Relaxed crystal structures

CsFeSiO4 (Pna21), relaxed in r2SCAN+U:
{"group": "Pna2_1", "cell": {"a": 9.172, "b": 9.579, "c": 5.539}, "sites": [["Cs", "4a", 0.5016, 0.2083, 0.5], ["Si", "4a", 0.1941, 0.0852, 0.9862], ["Fe", "4a", 0.3165, 0.4176, 0.9866], ["O", "4a", 0.0176, 0.0867, 0.9869], ["O", "4a", 0.2544, 0.972, 0.7894], ["O", "4a", 0.2552, 0.0431, 0.2529], ["O", "4a", 0.2522, 0.2389, 0.9085]]}

Na2FeAlO4 (Pc), relaxed in r2SCAN+U:
{"group": "Pn", "cell": {"a": 7.076, "b": 5.553, "c": 5.285, "beta": 89.9}, "sites": [["Na", "2a", 0.625, 0.8203, 0], ["Na", "2a", 0.3805, 0.6759, 0.4986], ["Fe", "2a", 0.1298, 0.8158, 0.0136], ["Al", "2a", 0.8771, 0.6844, 0.5153], ["O", "2a", 0.0832, 0.7898, 0.3637], ["O", "2a", 0.9125, 0.71, 0.845], ["O", "2a", 0.1748, 0.144, 0.9361], ["O", "2a", 0.3423, 0.6226, 0.9376]]}

Cs2FeAlO4 (F-43m), relaxed in r2SCAN+U:
{"group": "F-43m", "cell": {"a": 8.355}, "sites": [["Fe", "4a", 0, 0, 0], ["Al", "4c", 0.25, 0.25, 0.25], ["Cs", "4b", 0.5, 0.5, 0.5], ["Cs", "4d", 0.75, 0.75, 0.75], ["O", "16e", 0.1289, 0.1289, 0.1289]]}

Y3Fe3Sc2O12 (Ia-3d), relaxed in r2SCAN+U:
{"group": "Ia-3d", "cell": {"a": 12.551}, "sites": [["Y", "24c", 0.125, 0, 0.25], ["Sc", "16a", 0, 0, 0], ["Fe", "24d", 0.375, 0, 0.25], ["O", "96h", 0.9732, 0.0593, 0.154]]}

Na2FeAlO4 (C2221), relaxed in r2SCAN+U:
{"group": "C222_1", "cell": {"a": 7.708, "b": 7.674, "c": 7.143}, "sites": [["Na", "4a", 0.7974, 0, 0], ["Na", "4b", 0, 0.298, 0.25], ["Fe", "4a", 0.1891, 0, 0], ["Al", "4b", 0, 0.6879, 0.25], ["O", "8c", 0.3206, 0.9523, 0.7856], ["O", "8c", 0.0357, 0.8123, 0.0466]]}

K2FeAlO4 (C2221), relaxed in r2SCAN+U:
{"group": "C222_1", "cell": {"a": 7.915, "b": 7.91, "c": 7.902}, "sites": [["K", "4a", 0.7741, 0, 0], ["K", "4b", 0, 0.274, 0.25], ["Fe", "4a", 0.2074, 0, 0], ["Al", "4b", 0, 0.7064, 0.25], ["O", "8c", 0.331, 0.9257, 0.8121], ["O", "8c", 0.0638, 0.8241, 0.0722]]}

K2FeAlO4 (Pca21), relaxed in r2SCAN+U:
{"group": "Pca2_1", "cell": {"a": 11.059, "b": 5.51, "c": 15.743}, "sites": [["K", "4a", 0.0124, 0.5075, 0.063], ["K", "4a", 0.2632, 0.547, 0.1853], ["K", "4a", 0.9872, 0.9932, 0.9408], ["K", "4a", 0.735, 0.9522, 0.8176], ["Fe", "4a", 0.009, 0.0111, 0.1909], ["Fe", "4a", 0.7376, 0.4679, 0.9377], ["Al", "4a", 0.2645, 0.0303, 0.0666], ["Al", "4a", 0.9922, 0.4884, 0.8127], ["O", "4a", 0.2964, 0.3125, 0.019], ["O", "4a", 0.7034, 0.1693, 0.9903], ["O", "4a", 0.4027, 0.9049, 0.1023], ["O", "4a", 0.5899, 0.5923, 0.8968], ["O", "4a", 0.9815, 0.2039, 0.2876], ["O", "4a", 0.0214, 0.3138, 0.721], ["O", "4a", 0.1688, 0.0662, 0.1549], ["O", "4a", 0.8418, 0.4312, 0.8446]]}

Li2FeAlO4 (C2221), relaxed in r2SCANh:
{"group": "C222_1", "cell": {"a": 7.479, "b": 7.402, "c": 6.293}, "sites": [["Li", "4a", 0.8144, 0, 0], ["Li", "4b", 0, 0.3164, 0.25], ["Fe", "4a", 0.1743, 0, 0], ["Al", "4b", 0, 0.6732, 0.25], ["O", "8c", 0.3181, 0.9785, 0.7597], ["O", "8c", 0.0092, 0.8086, 0.0211]]}

Li2FeAlO4 (Pc), relaxed in r2SCAN+U:
{"group": "Pc", "cell": {"a": 4.962, "b": 5.396, "c": 8.034, "beta": 128.07}, "sites": [["Li", "2a", 0, 0.1638, 0], ["Li", "2a", 0.2519, 0.3283, 0.7523], ["Fe", "2a", 0.7453, 0.3334, 0.2489], ["Al", "2a", 0.4957, 0.1678, 0.5018], ["O", "2a", 0.1298, 0.1808, 0.4921], ["O", "2a", 0.3876, 0.3171, 0.2716], ["O", "2a", 0.6096, 0.1443, 0.0105], ["O", "2a", 0.8297, 0.3312, 0.7296]]}
